Relaxed structures: P41212 SiO2(100) on Fm-3m LiF(100)

2 cells of SiO2(100) on 9 of LiF(100), with [01-1] along [011]; the film is strained by +5.0% and −0.7% in the plane and −0.4% along its normal. The learned potential PET-MAD placed the film on the substrate, for up to three pairs of terminations. DFT then relaxed up to 6 Å on each side of the interface, with the rest of the substrate held and the rest of the film rigid, and the same atoms of each slab alone.

The interface (81 F, 81 Li, 64 O and 32 Si atoms), relaxed in r2SCAN+rVV10:
258
Lattice="-8.4139 0 0 -2.8046 -8.4139 0 0 0 50.4" pbc="T T F"
F -9.812 -7.012 6.87
F -7.007 -7.012 6.87
F -4.202 -7.012 6.87
F -9.812 -4.207 6.87
F -7.007 -4.207 6.87
F -4.202 -4.207 6.87
F -7.007 -1.403 6.87
F -4.202 -1.403 6.87
F -1.398 -1.403 6.87
Li -8.412 -5.611 6.952
Li -5.608 -5.611 6.952
Li -2.803 -5.611 6.952
Li -8.412 -2.807 6.952
Li -5.608 -2.807 6.952
Li -2.803 -2.807 6.952
Li -8.412 -0.002 6.952
Li -5.608 -0.002 6.952
Li -2.803 -0.002 6.952
Li -9.812 -7.01 8.885
Li -7.007 -7.01 8.885
Li -4.203 -7.01 8.885
F -8.411 -5.61 8.896
F -5.607 -5.61 8.896
F -2.802 -5.61 8.896
Li -9.812 -4.205 8.885
Li -7.007 -4.205 8.885
Li -4.203 -4.205 8.885
F -8.411 -2.805 8.896
F -5.607 -2.805 8.896
F -2.802 -2.805 8.896
Li -7.007 -1.401 8.885
Li -4.203 -1.401 8.885
Li -1.398 -1.401 8.885
F -8.411 -0.001 8.896
F -5.607 -0.001 8.896
F -2.802 -0.001 8.896
F -9.816 -7.012 10.885
F -7.012 -7.012 10.885
F -4.207 -7.012 10.885
Li -8.414 -5.609 10.885
Li -5.609 -5.609 10.885
Li -2.805 -5.609 10.885
F -7.012 -4.207 10.885
F -4.207 -4.207 10.885
F -1.402 -4.207 10.885
Li -8.414 -2.805 10.885
Li -5.609 -2.805 10.885
Li -2.805 -2.805 10.885
F -7.012 -1.402 10.885
F -4.207 -1.402 10.885
F -1.402 -1.402 10.885
Li -5.609 0 10.885
Li -2.805 0 10.885
Li 0 0 10.885
Li -9.816 -7.012 12.868
Li -7.012 -7.012 12.868
Li -4.207 -7.012 12.868
F -8.414 -5.609 12.868
F -5.609 -5.609 12.868
F -2.805 -5.609 12.868
Li -7.012 -4.207 12.868
Li -4.207 -4.207 12.868
Li -1.402 -4.207 12.868
F -8.414 -2.805 12.868
F -5.609 -2.805 12.868
F -2.805 -2.805 12.868
Li -7.012 -1.402 12.868
Li -4.207 -1.402 12.868
Li -1.402 -1.402 12.868
F -5.609 0 12.868
F -2.805 0 12.868
F 0 0 12.868
F -9.816 -7.012 14.851
F -7.012 -7.012 14.851
F -4.207 -7.012 14.851
Li -8.414 -5.609 14.851
Li -5.609 -5.609 14.851
Li -2.805 -5.609 14.851
F -7.012 -4.207 14.851
F -4.207 -4.207 14.851
F -1.402 -4.207 14.851
Li -8.414 -2.805 14.851
Li -5.609 -2.805 14.851
Li -2.805 -2.805 14.851
F -7.012 -1.402 14.851
F -4.207 -1.402 14.851
F -1.402 -1.402 14.851
Li -5.609 0 14.851
Li -2.805 0 14.851
Li 0 0 14.851
Li -9.816 -7.012 16.835
Li -7.012 -7.012 16.835
Li -4.207 -7.012 16.835
F -8.414 -5.609 16.835
F -5.609 -5.609 16.835
F -2.805 -5.609 16.835
Li -7.012 -4.207 16.835
Li -4.207 -4.207 16.835
Li -1.402 -4.207 16.835
F -8.414 -2.805 16.835
F -5.609 -2.805 16.835
F -2.805 -2.805 16.835
Li -7.012 -1.402 16.835
Li -4.207 -1.402 16.835
Li -1.402 -1.402 16.835
F -5.609 0 16.835
F -2.805 0 16.835
F 0 0 16.835
F -9.831 -7.024 18.789
F -7.015 -7.016 18.834
F -4.208 -7.014 18.838
Li -8.405 -5.583 18.81
Li -5.636 -5.625 18.828
Li -2.805 -5.614 18.802
F -6.997 -4.2 18.817
F -4.206 -4.211 18.798
F -1.424 -4.207 18.813
Li -8.415 -2.808 18.845
Li -5.623 -2.785 18.827
Li -2.782 -2.795 18.827
F -7.008 -1.385 18.84
F -4.198 -1.406 18.843
F -1.402 -1.394 18.849
Li -5.59 -0.013 18.83
Li -0.013 -0.014 18.821
Li -5.613 -8.41 18.862
Li -9.773 -6.996 20.638
Li -4.212 -4.208 20.639
F -8.462 -5.607 20.724
Li -4.263 -7.032 20.849
F -2.839 -5.656 20.838
F -8.405 -2.792 20.77
F -5.558 -2.796 20.831
F -2.794 0.001 20.848
F -11.174 -8.367 20.928
F -8.445 -8.392 20.866
Li -7.088 -6.982 20.899
F -5.598 -5.575 20.855
Li -9.774 -4.222 20.893
Li -7.067 -4.194 20.854
F -2.816 -2.867 20.88
Li -7.024 -1.403 20.872
Li -4.158 -1.373 20.869
Li -1.378 -1.449 20.883
F -6.878 -4.114 22.737
Li -5.673 -2.657 22.746
F -4.256 -6.907 22.799
F -7.31 -6.829 22.83
Li -2.816 -5.785 22.785
F -1.62 -4.447 22.793
F -4.138 -1.443 22.789
Li -5.821 -5.765 22.854
Li -2.591 -2.766 22.912
F -1.282 -1.501 22.874
Li -0.083 -0.153 22.851
F -6.942 -1.308 22.951
Li -5.383 -0.052 23.021
Li -2.663 -0.087 23.189
Li -8.258 -5.156 23.4
Li -8.197 -2.725 23.547
F -10.304 -7.309 23.991
F -4.581 -3.729 23.967
O -8.409 -3.998 24.933
O -5.636 -8.37 24.97
O -8.243 -7.897 25.291
O -2.57 -3.565 25.38
Si -9.734 -7.393 25.545
Si -4.142 -3.341 25.506
O -4.577 -1.849 25.838
Si -4.068 -0.261 25.849
Si -9.6 -4.287 25.905
O -9.94 -5.902 26.049
O -7.813 -0.064 26.318
O -4.93 -4.433 26.357
O -6.729 -8.234 27.426
O -9.459 -3.778 27.442
Si -5.408 -4.711 27.881
Si -8.212 -0.438 27.857
O -6.988 -4.465 28.031
O -1.39 -0.319 28.019
O -5.063 -6.247 28.199
O -7.737 -1.936 28.223
Si -5.474 -7.804 28.35
Si -8.207 -3.477 28.403
O -10.231 -7.796 28.789
O -4.593 -3.664 28.803
O -5.859 -8.05 29.899
O -8.652 -3.786 29.924
Si -9.905 -7.397 30.318
Si -4.296 -3.19 30.318
O -10.311 -5.835 30.519
O -4.702 -1.628 30.519
O -8.331 -7.513 30.616
O -2.722 -3.306 30.616
Si -1.473 -4.295 30.838
Si -4.278 -0.089 30.838
O -10.733 -8.406 31.276
O -5.123 -4.199 31.276
O -6.626 -8.334 32.376
O -9.431 -4.127 32.376
Si -5.4 -4.693 32.788
Si -8.205 -0.486 32.788
O -4.991 -6.255 32.986
O -7.796 -2.048 32.986
O -6.975 -4.576 33.085
O -1.366 -0.369 33.085
Si -5.42 -7.793 33.304
Si -8.224 -3.586 33.304
O -10.18 -7.887 33.738
O -4.571 -3.68 33.738
O -5.877 -7.965 34.841
O -8.681 -3.758 34.841
Si -9.905 -7.397 35.252
Si -4.296 -3.19 35.252
O -8.331 -7.513 35.55
O -10.311 -5.835 35.453
O -2.722 -3.306 35.55
O -4.702 -1.628 35.453
Si -1.473 -4.295 35.772
Si -4.278 -0.089 35.772
O -10.733 -8.406 36.21
O -5.123 -4.199 36.21
O -6.626 -8.334 37.31
O -9.431 -4.127 37.31
Si -5.4 -4.693 37.722
Si -8.205 -0.486 37.722
O -4.991 -6.255 37.919
O -7.796 -2.048 37.919
O -6.975 -4.576 38.019
O -1.366 -0.369 38.019
Si -5.42 -7.793 38.237
Si -8.224 -3.586 38.237
O -10.18 -7.887 38.671
O -4.571 -3.68 38.671
O -5.927 -7.882 39.773
O -8.732 -3.675 39.773
Si -9.961 -7.386 40.19
O -10.306 -5.807 40.237
Si -4.352 -3.179 40.19
O -4.697 -1.601 40.237
O -8.409 -7.576 40.598
O -2.799 -3.369 40.598
Si -1.512 -4.318 40.665
Si -4.317 -0.111 40.665
O -10.99 -8.176 41.145
O -5.381 -3.969 41.145
O -9.227 -4.341 42.162
O -3.617 -0.135 42.162
O -5.812 -6.026 42.632
O -8.617 -1.819 42.632
Si -5.353 -7.507 42.676
Si -5.319 -4.403 42.747
Si -8.158 -3.3 42.676
Si -8.124 -0.197 42.747
O -4.001 -7.972 43.292
O -6.806 -3.765 43.292
O -9.649 -8.346 43.527
O -4.04 -4.139 43.527

The strained slab of P41212 SiO2(100) alone (64 O and 32 Si atoms), relaxed in r2SCAN+rVV10:
96
Lattice="-8.4139 0 0 -2.8046 -8.4139 0 0 0 32" pbc="T T F"
O -5.402 -8.22 6.829
O -8.189 -4.076 6.835
O -8.136 -7.771 7.056
O -2.511 -3.561 7.054
Si -9.544 -7.386 7.583
O -10.075 -5.927 7.614
Si -9.5 -4.317 7.568
Si -3.92 -3.174 7.58
O -4.445 -1.713 7.603
Si -3.897 -0.092 7.565
O -4.877 -4.308 8.105
O -7.692 -0.11 8.105
O -6.74 -8.14 9.191
O -9.54 -3.934 9.19
Si -5.417 -4.688 9.61
Si -8.226 -0.483 9.614
O -6.994 -4.498 9.765
O -1.39 -0.293 9.766
O -5.008 -6.204 9.934
O -7.813 -1.998 9.938
Si -5.461 -7.754 10.095
Si -8.263 -3.549 10.096
O -10.215 -7.833 10.528
O -4.603 -3.627 10.528
O -5.851 -8.017 11.644
O -8.654 -3.813 11.644
Si -9.902 -7.392 12.052
Si -4.293 -3.185 12.052
O -10.308 -5.83 12.253
O -4.699 -1.623 12.253
O -8.328 -7.507 12.35
O -2.718 -3.3 12.35
Si -1.47 -4.29 12.572
Si -4.275 -0.083 12.572
O -10.729 -8.4 13.011
O -5.12 -4.194 13.011
O -6.623 -8.329 14.11
O -9.427 -4.122 14.11
Si -5.396 -4.688 14.523
Si -8.201 -0.481 14.523
O -4.988 -6.25 14.72
O -7.792 -2.043 14.72
O -6.972 -4.571 14.819
O -1.362 -0.364 14.819
Si -5.416 -7.787 15.038
Si -8.221 -3.58 15.038
O -10.177 -7.881 15.472
O -4.567 -3.675 15.472
O -5.873 -7.96 16.575
O -8.678 -3.753 16.575
Si -9.902 -7.392 16.986
Si -4.293 -3.185 16.986
O -10.308 -5.83 17.187
O -4.699 -1.623 17.187
O -8.328 -7.507 17.284
O -2.718 -3.3 17.284
Si -1.47 -4.29 17.506
Si -4.275 -0.083 17.506
O -10.729 -8.4 17.944
O -5.12 -4.194 17.944
O -6.623 -8.329 19.044
O -9.427 -4.122 19.044
Si -5.396 -4.688 19.456
Si -8.201 -0.481 19.456
O -4.988 -6.25 19.653
O -7.792 -2.043 19.653
O -6.972 -4.571 19.753
O -1.362 -0.364 19.753
Si -5.416 -7.787 19.972
Si -8.221 -3.58 19.972
O -10.177 -7.881 20.405
O -4.567 -3.675 20.405
O -5.923 -7.877 21.507
O -8.728 -3.67 21.507
Si -9.958 -7.381 21.925
Si -4.348 -3.174 21.925
O -10.303 -5.802 21.971
O -4.693 -1.595 21.971
O -8.405 -7.57 22.332
O -2.796 -3.363 22.332
Si -1.509 -4.313 22.399
Si -4.314 -0.106 22.399
O -10.986 -8.171 22.879
O -5.377 -3.964 22.879
O -9.223 -4.336 23.896
O -3.614 -0.129 23.896
Si -5.35 -7.502 24.411
O -5.809 -6.021 24.366
Si -8.154 -3.295 24.411
O -8.613 -1.814 24.366
Si -5.316 -4.398 24.481
Si -8.12 -0.191 24.481
O -3.997 -7.967 25.026
O -6.802 -3.76 25.026
O -9.646 -8.341 25.261
O -4.036 -4.134 25.261

The interface (81 F, 81 Li, 64 O and 32 Si atoms), relaxed in r2SCAN+rVV10:
258
Lattice="-8.4139 0 0 -2.8046 -8.4139 0 0 0 51.84" pbc="T T F"
F -9.812 -7.012 6.549
F -7.007 -7.012 6.549
F -4.202 -7.012 6.549
F -9.812 -4.207 6.549
F -7.007 -4.207 6.549
F -4.202 -4.207 6.549
F -7.007 -1.403 6.549
F -4.202 -1.403 6.549
F -1.398 -1.403 6.549
Li -8.412 -5.611 6.632
Li -5.608 -5.611 6.632
Li -2.803 -5.611 6.632
Li -8.412 -2.807 6.632
Li -5.608 -2.807 6.632
Li -2.803 -2.807 6.632
Li -8.412 -0.002 6.632
Li -5.608 -0.002 6.632
Li -2.803 -0.002 6.632
Li -9.812 -7.01 8.565
Li -7.007 -7.01 8.565
Li -4.203 -7.01 8.565
F -8.411 -5.61 8.576
F -5.607 -5.61 8.576
F -2.802 -5.61 8.576
Li -9.812 -4.205 8.565
Li -7.007 -4.205 8.565
Li -4.203 -4.205 8.565
F -8.411 -2.805 8.576
F -5.607 -2.805 8.576
F -2.802 -2.805 8.576
Li -7.007 -1.401 8.565
Li -4.203 -1.401 8.565
Li -1.398 -1.401 8.565
F -8.411 -0.001 8.576
F -5.607 -0.001 8.576
F -2.802 -0.001 8.576
F -9.816 -7.012 10.565
F -7.012 -7.012 10.565
F -4.207 -7.012 10.565
Li -8.414 -5.609 10.565
Li -5.609 -5.609 10.565
Li -2.805 -5.609 10.565
F -7.012 -4.207 10.565
F -4.207 -4.207 10.565
F -1.402 -4.207 10.565
Li -8.414 -2.805 10.565
Li -5.609 -2.805 10.565
Li -2.805 -2.805 10.565
F -7.012 -1.402 10.565
F -4.207 -1.402 10.565
F -1.402 -1.402 10.565
Li -5.609 0 10.565
Li -2.805 0 10.565
Li 0 0 10.565
Li -9.816 -7.012 12.548
Li -7.012 -7.012 12.548
Li -4.207 -7.012 12.548
F -8.414 -5.609 12.548
F -5.609 -5.609 12.548
F -2.805 -5.609 12.548
Li -7.012 -4.207 12.548
Li -4.207 -4.207 12.548
Li -1.402 -4.207 12.548
F -8.414 -2.805 12.548
F -5.609 -2.805 12.548
F -2.805 -2.805 12.548
Li -7.012 -1.402 12.548
Li -4.207 -1.402 12.548
Li -1.402 -1.402 12.548
F -5.609 0 12.548
F -2.805 0 12.548
F 0 0 12.548
F -9.816 -7.012 14.531
F -7.012 -7.012 14.531
F -4.207 -7.012 14.531
Li -8.414 -5.609 14.531
Li -5.609 -5.609 14.531
Li -2.805 -5.609 14.531
F -7.012 -4.207 14.531
F -4.207 -4.207 14.531
F -1.402 -4.207 14.531
Li -8.414 -2.805 14.531
Li -5.609 -2.805 14.531
Li -2.805 -2.805 14.531
F -7.012 -1.402 14.531
F -4.207 -1.402 14.531
F -1.402 -1.402 14.531
Li -5.609 0 14.531
Li -2.805 0 14.531
Li 0 0 14.531
Li -9.816 -7.012 16.515
Li -7.012 -7.012 16.515
Li -4.207 -7.012 16.515
F -8.414 -5.609 16.515
F -5.609 -5.609 16.515
F -2.805 -5.609 16.515
Li -7.012 -4.207 16.515
Li -4.207 -4.207 16.515
Li -1.402 -4.207 16.515
F -8.414 -2.805 16.515
F -5.609 -2.805 16.515
F -2.805 -2.805 16.515
Li -7.012 -1.402 16.515
Li -4.207 -1.402 16.515
Li -1.402 -1.402 16.515
F -5.609 0 16.515
F -2.805 0 16.515
F 0 0 16.515
Li -8.413 -8.405 18.506
Li -5.612 -8.408 18.517
Li -2.808 -8.409 18.507
F -9.819 -7.01 18.512
F -7.013 -7.01 18.515
F -4.209 -7.012 18.511
Li -8.412 -5.611 18.515
Li -5.614 -5.614 18.507
Li -2.807 -5.613 18.506
F -7.012 -4.208 18.508
F -4.21 -4.208 18.505
F -1.403 -4.206 18.508
Li -8.416 -2.803 18.505
Li -5.611 -2.803 18.502
Li -2.805 -2.798 18.503
F -7.013 -1.397 18.505
F -4.211 -1.395 18.507
F -1.402 -1.398 18.51
F -5.606 -8.402 20.515
Li -9.803 -6.991 20.524
Li -4.225 -7.028 20.523
F -8.414 -5.604 20.506
F -5.6 -5.607 20.511
F -2.824 -5.616 20.496
Li -9.81 -4.211 20.495
Li -7.025 -4.222 20.513
Li -4.208 -4.203 20.483
F -8.399 -2.788 20.494
F -5.619 -2.802 20.485
F -2.818 -2.798 20.475
Li -7.012 -1.399 20.477
Li -4.197 -1.376 20.505
Li -1.421 -1.387 20.519
F -8.412 -0.001 20.513
F -5.626 0 20.508
Li -7.016 -7.008 20.552
Li -2.81 -8.412 22.433
Li -5.616 -5.618 22.432
Li -2.787 -5.591 22.426
F -1.454 -4.164 22.42
Li -8.429 -2.83 22.42
Li -5.598 -2.797 22.403
Li -2.817 -2.785 22.409
Li -8.402 -8.393 22.451
F -9.842 -7.028 22.522
F -7.018 -6.992 22.54
F -6.962 -4.163 22.516
F -4.248 -1.431 22.452
F -1.367 -1.423 22.518
F -4.185 -6.986 22.618
F -4.209 -4.205 22.576
Li -8.459 -5.575 22.663
F -7.013 -1.405 22.663
Li -2.846 -0.026 22.711
O -8.56 -5.164 24.586
O -2.898 -0.35 24.67
O -5.883 -5.549 25.56
O -8.752 -1.29 25.577
Si -7.527 -5.123 25.688
Si -1.925 -0.71 25.774
O -7.33 -3.557 26.408
Si -7.751 -2.063 26.485
Si -4.918 -6.233 26.574
O -4.397 -7.701 26.701
O -2.389 -1.819 26.915
O -7.861 -6.086 26.997
O -7.153 -1.273 27.73
O -4.362 -5.321 27.754
Si -8.684 -6.227 28.344
O -10.271 -5.886 28.306
Si -3.07 -1.997 28.338
O -4.663 -1.711 28.351
Si -3.139 -5.068 28.827
Si -5.97 -0.911 28.818
O -8.53 -7.747 28.862
O -2.823 -3.5 28.873
O -7.957 -5.196 29.347
O -2.327 -0.968 29.331
O -3.584 -5.521 30.316
O -6.394 -1.339 30.316
Si -7.591 -4.802 30.841
Si -1.982 -0.595 30.841
O -5.192 -7.447 31.042
O -7.997 -3.24 31.042
O -6.017 -4.917 31.14
O -0.408 -0.71 31.14
Si -4.769 -5.907 31.361
Si -7.573 -1.7 31.361
O -8.419 -5.81 31.8
O -2.809 -1.603 31.8
O -4.312 -5.738 32.899
O -7.117 -1.531 32.899
Si -8.695 -6.304 33.312
Si -3.086 -2.098 33.312
O -8.286 -7.866 33.509
O -2.677 -3.659 33.509
O -10.27 -6.188 33.608
O -4.661 -1.981 33.608
Si -3.106 -5.197 33.827
Si -5.91 -0.99 33.827
O -7.866 -5.291 34.261
O -2.257 -1.084 34.261
O -3.563 -5.37 35.364
O -6.367 -1.163 35.364
Si -7.591 -4.802 35.775
Si -1.982 -0.595 35.775
O -5.192 -7.447 35.976
O -7.997 -3.24 35.976
O -6.017 -4.917 36.073
O -0.408 -0.71 36.073
Si -4.769 -5.907 36.295
Si -7.573 -1.7 36.295
O -8.419 -5.81 36.733
O -2.809 -1.603 36.733
O -4.312 -5.738 37.833
O -7.117 -1.531 37.833
Si -8.695 -6.304 38.245
Si -3.086 -2.098 38.245
O -8.286 -7.866 38.443
O -2.677 -3.659 38.443
O -10.27 -6.188 38.542
O -4.661 -1.981 38.542
Si -3.106 -5.197 38.761
Si -5.91 -0.99 38.761
O -7.866 -5.291 39.195
O -2.257 -1.084 39.195
O -3.58 -5.282 40.303
O -6.385 -1.075 40.303
O -5.211 -7.333 40.668
Si -7.6 -4.674 40.651
O -8.015 -3.126 40.668
Si -1.991 -0.467 40.651
O -6.07 -4.878 41.09
O -0.46 -0.671 41.09
Si -4.787 -5.867 41.214
Si -7.592 -1.66 41.214
O -8.584 -5.433 41.724
O -2.975 -1.226 41.724
O -4.3 -5.971 42.732
O -7.105 -1.765 42.732
O -8.87 -7.803 42.833
Si -9.308 -6.313 42.801
O -3.261 -3.596 42.833
Si -3.699 -2.106 42.801
O -1.945 -5.644 43.721
O -4.749 -1.437 43.721
Si -3.52 -5.002 43.822
Si -6.325 -0.795 43.822
O -4.069 -4.676 45.191
O -6.874 -0.469 45.191

The strained slab of P41212 SiO2(100) alone (64 O and 32 Si atoms), relaxed in r2SCAN+rVV10:
96
Lattice="-8.4139 0 0 -2.8046 -8.4139 0 0 0 34.56" pbc="T T F"
O -8.222 -4.641 7.007
O -2.62 -0.396 7.037
O -5.927 -5.635 8.311
Si -7.506 -4.992 8.289
O -8.726 -1.413 8.296
Si -1.889 -0.77 8.305
Si -4.877 -6.307 9.225
Si -7.683 -2.098 9.211
O -4.39 -7.784 9.302
O -7.21 -3.579 9.271
O -8.178 -6.01 9.41
O -2.549 -1.808 9.414
O -4.264 -5.377 10.355
O -7.069 -1.182 10.351
Si -8.651 -6.264 10.897
Si -3.037 -2.057 10.898
O -10.252 -6.084 11.068
O -4.639 -1.876 11.06
O -8.259 -7.775 11.348
Si -3.057 -5.113 11.434
O -2.645 -3.565 11.357
Si -5.863 -0.91 11.429
O -7.894 -5.217 11.871
O -2.287 -1.006 11.871
O -3.566 -5.459 12.923
O -6.371 -1.255 12.919
Si -7.585 -4.801 13.387
Si -1.976 -0.594 13.387
O -5.186 -7.446 13.588
O -7.991 -3.239 13.588
O -6.011 -4.917 13.685
O -0.401 -0.71 13.685
Si -4.762 -5.906 13.907
Si -7.567 -1.7 13.907
O -8.412 -5.81 14.346
O -2.803 -1.603 14.346
O -4.306 -5.738 15.445
O -7.11 -1.531 15.445
Si -8.689 -6.304 15.857
Si -3.079 -2.097 15.857
O -8.28 -7.866 16.055
O -2.671 -3.659 16.055
O -10.264 -6.187 16.154
O -4.655 -1.98 16.154
Si -3.099 -5.197 16.373
Si -5.904 -0.99 16.373
O -7.86 -5.291 16.807
O -2.25 -1.084 16.807
O -3.556 -5.369 17.91
O -6.361 -1.162 17.91
Si -7.585 -4.801 18.321
Si -1.976 -0.594 18.321
O -5.186 -7.446 18.522
O -7.991 -3.239 18.522
O -6.011 -4.917 18.619
O -0.401 -0.71 18.619
Si -4.762 -5.906 18.841
Si -7.567 -1.7 18.841
O -8.412 -5.81 19.279
O -2.803 -1.603 19.279
O -4.306 -5.738 20.379
O -7.11 -1.531 20.379
Si -8.689 -6.304 20.791
Si -3.079 -2.097 20.791
O -8.28 -7.866 20.988
O -2.671 -3.659 20.988
O -10.264 -6.187 21.088
O -4.655 -1.98 21.088
Si -3.099 -5.197 21.307
Si -5.904 -0.99 21.307
O -7.86 -5.291 21.741
O -2.25 -1.084 21.741
O -3.574 -5.281 22.849
O -6.379 -1.074 22.849
O -5.204 -7.333 23.214
Si -7.593 -4.673 23.197
O -8.009 -3.126 23.214
Si -1.984 -0.466 23.197
O -6.063 -4.877 23.636
O -0.454 -0.67 23.636
Si -4.781 -5.867 23.76
Si -7.586 -1.66 23.76
O -8.578 -5.432 24.27
O -2.968 -1.225 24.27
Si -9.302 -6.312 25.347
O -4.294 -5.971 25.278
Si -3.692 -2.105 25.347
O -7.098 -1.764 25.278
O -8.864 -7.802 25.379
O -3.254 -3.595 25.379
O -1.938 -5.643 26.267
O -4.743 -1.436 26.267
Si -3.514 -5.001 26.368
Si -6.318 -0.794 26.368
O -4.063 -4.675 27.736
O -6.867 -0.468 27.736
